Relaxed surfaces of BaHgGeSe4 (Ama2)

Miller indices refer to the conventional cell with roughly a = 11.3 Å, b = 11.0 Å, c = 6.7 Å. A slab's termination, or an adsorbate's site, needn't be the most stable one. Unless it was free, the lattice is the bulk crystal's, which may come from another functional.

A (110) slab (6 Ba, 6 Ge, 6 Hg and 24 Se atoms), relaxed in r2SCAN+rVV10:
42
Lattice="6.7329 0 0 0 15.7683 0 0 0 26.667" pbc="T T F"
Se 4.859 1.657 7.91
Se 1.025 14.808 7.859
Se 5.475 9.349 8.081
Se 1.469 6.64 8.168
Hg 3.292 8.375 9.001
Hg 3.032 0.037 9.203
Ge 6.41 0.459 9.202
Ba 3.278 4.1 9.441
Ge 0.011 7.93 9.517
Ba 6.674 12.147 9.653
Se 1.185 1.749 10.514
Se 5.072 14.857 10.633
Se 5.13 6.688 10.722
Se 1.45 9.343 10.784
Se 1.723 13.623 11.877
Se 4.707 10.913 11.957
Se 4.605 2.712 12.132
Se 1.973 5.475 12.121
Hg 6.351 4.606 12.538
Ge 3.186 12.339 13.087
Ba 6.719 0.281 13.334
Ba 3.458 8.165 13.334
Ge 3.186 3.991 13.58
Hg 6.351 11.725 14.129
Se 1.973 10.856 14.546
Se 4.605 13.618 14.535
Se 4.707 5.417 14.71
Se 1.723 2.707 14.79
Se 1.45 6.988 15.883
Se 5.13 9.643 15.945
Se 5.072 1.474 16.034
Se 1.185 14.582 16.153
Ba 6.674 4.184 17.014
Ge 0.011 8.401 17.15
Ba 3.278 12.231 17.226
Ge 6.41 0.103 17.465
Hg 3.032 0.525 17.464
Hg 3.292 7.955 17.666
Se 1.469 9.69 18.499
Se 5.475 6.981 18.586
Se 1.025 1.523 18.808
Se 4.859 14.674 18.757

A (311) slab (8 Ba, 8 Ge, 8 Hg and 32 Se atoms), relaxed in r2SCAN+rVV10 with the first 25 atoms held:
56
Lattice="6.4698 0 0 2.4298 20.5928 0 0 0 27.2928" pbc="T T F"
Hg 3.127 3.334 11.543
Ba 5.936 18.845 11.5
Se 6.75 3.125 11.68
Se 7.789 13.009 11.949
Se 3.246 6.011 12.045
Se 2.709 19.732 12.032
Se 7.551 9.224 12.17
Se 4.047 16.097 12.182
Se 3.716 1.253 12.9
Ge 6.111 1.255 12.899
Se 4.412 11.608 12.862
Ba 6.473 6.141 13.07
Ge 6.689 11.226 13.111
Hg 2.885 9.585 14.182
Ba 2.969 14.029 14.641
Hg 2.59 19.111 14.684
Se 6.213 18.902 14.821
Se 4.823 8.193 15.09
Se 0.28 1.195 15.186
Se 6.213 14.916 15.173
Se 4.584 4.408 15.31
Se 7.551 11.281 15.323
Se 1.446 6.792 16.003
Se 3.179 17.03 16.041
Ge 5.574 17.031 16.04
Se 3.339 7.891 8.48
Ba 6.268 2.993 8.566
Se 4.269 17.808 8.735
Hg 2.299 19.33 8.797
Se 3.115 3.934 8.896
Se 6.134 10.952 8.867
Se 4.539 0.389 8.966
Se 3.966 14.048 9.008
Hg 6.128 8.527 9.132
Ge 2.587 6.145 9.73
Se 6.653 6.09 9.716
Se 7.382 16.464 9.673
Ba 2.898 10.973 9.788
Ge 3.184 16.054 9.988
Hg 5.987 14.266 10.586
Ba 3.576 1.404 16.17
Ge 3.746 6.42 16.281
Hg 6.43 4.8 17.296
Hg 6.014 14.039 17.604
Ba 6.39 9.196 17.7
Se 3.18 14.129 18.092
Se 1.799 3.344 18.406
Se 5.961 16.834 18.392
Se 4.567 6.43 18.485
Se 3.152 10.019 18.54
Ge 2.318 12.093 18.584
Se 4.729 20.136 18.551
Ge 0.845 1.278 18.724
Ba 2.475 18.006 18.93
Se 5.194 0.668 19.101
Se 6.598 12.213 19.317

A (100) slab (4 Ba, 4 Ge, 4 Hg and 16 Se atoms), relaxed in r2SCAN+rVV10 with the first 6 atoms held:
28
Lattice="6.4698 0 0 -0.5367 11.4993 0 0 0 27.0489" pbc="T T F"
Se 1.081 3.07 12.595
Se 4.047 8.82 12.595
Ba 2.969 5.745 13.524
Ba -0.534 11.495 13.524
Se 3.246 0.447 14.454
Se -0.257 6.197 14.454
Ba -0.251 11.241 8.454
Se 3.77 9.154 8.562
Se 0.994 2.889 8.84
Hg 3.002 2.495 10.55
Se 1.328 6.262 10.483
Se 4.411 4.775 10.618
Ge 3.251 10.003 10.629
Ge 0.191 4.162 10.69
Se 4.807 0.658 10.801
Se 0.973 10.176 11.053
Hg 5.939 7.63 11.416
Hg 6.265 3.904 15.552
Se 3.359 3.906 16.129
Se 3.215 7.606 16.222
Ge 2.643 1.675 16.343
Ge 5.618 7.495 16.431
Se -0.208 9.699 16.377
Se 0.265 1.7 16.599
Hg 2.537 10.055 16.713
Se 3.492 0.594 18.233
Se 6.086 6.235 18.366
Ba 2.843 5.634 18.595

A (010) slab (4 Ba, 4 Ge, 4 Hg and 16 Se atoms), relaxed in r2SCAN+rVV10 with the first 8 atoms held:
28
Lattice="6.7329 0 0 0 11.2489 0 0 0 26.8501" pbc="T T F"
Hg 6.293 8.437 11.546
Se 1.988 8.437 12.336
Se 5.025 2.812 12.743
Ba 3.372 0 13.425
Ba 3.372 5.624 13.425
Se 5.025 8.437 14.107
Se 1.988 2.812 14.514
Hg 6.293 2.812 15.304
Se 1.857 8.47 8.374
Ba 0.044 5.909 8.478
Se 5.372 2.874 8.965
Hg 3.263 2.099 10.101
Ge 3.17 8.503 10.24
Se 4.725 10.283 10.395
Se 4.574 6.563 10.518
Se 1.232 0.848 10.897
Se 1.445 4.593 10.908
Ge 6.639 2.83 11.015
Ge 6.639 8.455 15.835
Se 1.445 10.217 15.942
Se 1.232 6.473 15.953
Se 4.574 0.938 16.332
Se 4.725 4.659 16.455
Ge 3.17 2.879 16.611
Hg 3.263 7.724 16.749
Se 5.372 8.498 17.885
Ba 0.044 0.285 18.372
Se 1.857 2.845 18.476
